Relaxed point defects in Y2O2Te (P-3m1)

Each is one defect in a periodic cell, named by the atoms that it adds and removes. Nearby atoms may have rearranged, and its site needn't be the most stable one. Unless it was free, the lattice is the bulk crystal's, which may come from another functional.

One interstitial H atom (HO20Te10Y20, charge +1), relaxed in r2SCAN+rVV10:
51
Lattice="-5.8358 -3.3693 -7.1787 -5.8358 -3.3693 7.1787 -7.781 6.7386 0" pbc="T T T"
Y -9.742 -1.157 -4.962
Y -5.864 -1.131 -4.894
Y -11.668 2.205 -4.933
O -7.779 -2.276 -4.413
O -3.919 -2.259 -4.423
O -13.63 1.113 -4.411
O -9.739 1.084 -4.412
O -9.741 -1.177 -2.705
O -5.856 -1.155 -2.681
O -13.633 -1.15 -2.706
O -15.594 2.209 -2.703
O -11.675 2.217 -2.694
O -7.795 2.204 -2.711
Y -11.703 -2.271 -2.183
Y -7.788 -2.282 -2.175
Y -17.508 1.067 -2.224
Y -13.63 1.091 -2.154
Y -9.738 1.083 -2.159
Y -11.679 4.457 -2.153
Y -5.857 1.095 -2.136
H -10.721 -5.099 0.031
Te -13.614 -3.411 0.03
Te -9.742 -3.385 0.032
Te -7.825 -0.065 0.034
Te -15.6 -0.025 0.028
Te -11.682 -0.037 0.026
Te -3.896 -0.034 0.033
Te -13.638 3.337 0.026
Te -5.852 3.341 0.033
Te -9.708 3.372 0.024
Te -7.797 6.688 0.027
Y -13.63 -1.166 2.21
Y -5.857 -1.154 2.213
Y -15.558 2.21 2.232
Y -11.677 2.209 2.193
Y -7.797 2.221 2.22
Y -9.749 5.586 2.239
Y -9.754 -1.127 2.257
O -13.625 1.08 2.745
O -11.679 4.459 2.742
O -11.68 -2.277 2.782
O -7.813 -2.274 2.76
O -9.741 1.101 2.769
O -5.86 1.086 2.757
O -5.838 -1.179 4.484
O -9.746 -1.146 4.489
O -15.558 2.206 4.475
O -11.692 2.211 4.455
Y -7.815 -2.278 5.002
Y -13.617 1.061 4.976
Y -9.741 1.099 5.026

One interstitial H atom (HO38Te19Y38, charge -1), relaxed in r2SCAN+rVV10:
96
Lattice="9.7263 -3.3693 -7.1787 -1.9453 10.1078 -7.1787 11.6715 0 7.1787" pbc="T T T"
Y 9.714 5.636 -12.169
O 7.792 4.475 -11.624
O 5.833 7.709 -11.632
O 7.78 2.241 -9.917
O 5.839 5.577 -9.894
O 9.724 5.614 -9.913
O 13.615 5.617 -9.917
Y 9.729 1.128 -9.372
Y 7.779 4.486 -9.362
Y 11.664 4.496 -9.368
Y 5.836 7.886 -9.4
Te 9.718 -3.356 -7.176
Te 7.784 0.003 -7.217
Te 11.648 0.006 -7.169
Te 5.846 3.355 -7.165
Te 9.716 3.36 -7.173
Te 13.629 3.387 -7.187
Te 3.896 6.738 -7.183
Te 7.774 6.741 -7.186
Te 11.673 6.738 -7.181
Te 15.565 6.754 -7.179
Y 13.595 -1.124 -4.991
Y 15.561 2.238 -4.99
Y 3.846 2.271 -4.984
Y 11.713 2.276 -4.986
Y 1.944 5.63 -4.991
Y 5.841 5.602 -4.99
Y 9.715 5.604 -4.991
Y 13.629 5.64 -4.985
Y 17.507 5.569 -4.987
Y 3.886 8.984 -4.993
Y 7.783 8.979 -4.998
Y 5.941 -1.059 -4.943
Y 9.616 -1.058 -4.943
Y 7.78 2.124 -4.943
O 17.506 1.121 -4.451
O 5.7 1.199 -4.451
O 9.859 1.204 -4.452
O 5.836 7.864 -4.45
O 9.727 7.861 -4.451
O 11.667 -2.244 -4.448
O 13.634 1.12 -4.443
O 3.879 4.513 -4.441
O 7.779 4.495 -4.447
O 11.68 4.519 -4.446
O 15.552 4.476 -4.444
O 1.94 7.871 -4.448
O 13.617 7.866 -4.447
H 7.781 0.002 -4.022
O 5.792 -1.146 -2.707
O 9.77 -1.144 -2.708
O 13.62 -1.119 -2.735
O 17.502 -1.123 -2.743
O 15.567 2.245 -2.732
O 3.853 2.271 -2.714
O 7.782 2.3 -2.707
O 11.71 2.273 -2.715
O 1.94 5.628 -2.735
O 5.828 5.623 -2.735
O 9.73 5.623 -2.735
O 13.627 5.617 -2.73
O 7.783 8.982 -2.742
O 11.667 8.989 -2.735
Y 11.679 -2.248 -2.201
Y 15.562 -2.243 -2.191
Y 1.939 1.132 -2.183
Y 5.855 1.116 -2.22
Y 9.711 1.116 -2.221
Y 13.623 1.126 -2.183
Y 17.504 1.124 -2.192
Y 3.881 4.496 -2.183
Y 7.779 4.504 -2.203
Y 11.677 4.5 -2.192
Y 15.573 4.489 -2.183
Y 5.836 7.87 -2.195
Y 9.73 7.87 -2.195
Y 13.611 7.86 -2.199
Te 3.894 0.003 -0.005
Te 7.781 0 -0.01
Te 11.67 0.003 -0.006
Te 15.573 -0.007 0.006
Te 5.826 3.364 -0.008
Te 9.724 3.363 -0.005
Te 13.607 3.384 -0.001
Te 7.782 6.731 -0.009
Te 11.665 6.746 0.002
Y 13.631 -1.123 2.188
Y 7.771 2.244 2.183
Y 11.662 2.243 2.187
Y 9.731 5.608 2.187
O 5.83 1.12 2.729
O 9.719 1.119 2.727
O 13.594 1.12 2.735
O 11.675 4.494 2.729
O 11.662 2.251 4.44
Y 9.724 1.12 4.983
